Relaxed crystal structures

BiMnO3 (Pnma), relaxed in r2SCAN:
{"group": "Pnma", "cell": {"a": 5.623, "b": 7.782, "c": 5.425}, "sites": [["Bi", "4c", 0.0504, 0.25, 0.4924], ["Mn", "4a", 0, 0, 0], ["O", "4c", 0.4755, 0.25, 0.5883], ["O", "8d", 0.2017, 0.5424, 0.7006]]}

PbRuO3 (Pnma), relaxed in r2SCAN:
{"group": "Pnma", "cell": {"a": 5.58, "b": 7.862, "c": 5.642}, "sites": [["Pb", "4c", 0.0124, 0.25, 0.4928], ["Ru", "4a", 0, 0, 0], ["O", "4c", -0.0035, 0.25, 0.9383], ["O", "8d", 0.2305, 0.5353, 0.7308]]}

LaNiO3 (Pnma), relaxed in r2SCAN:
{"group": "Pnma", "cell": {"a": 5.393, "b": 7.644, "c": 5.472}, "sites": [["La", "4c", 0.0128, 0.25, 0.4971], ["Ni", "4a", 0, 0, 0], ["O", "4c", 0.4974, 0.25, 0.5606], ["O", "8d", 0.235, 0.5329, 0.7354]]}
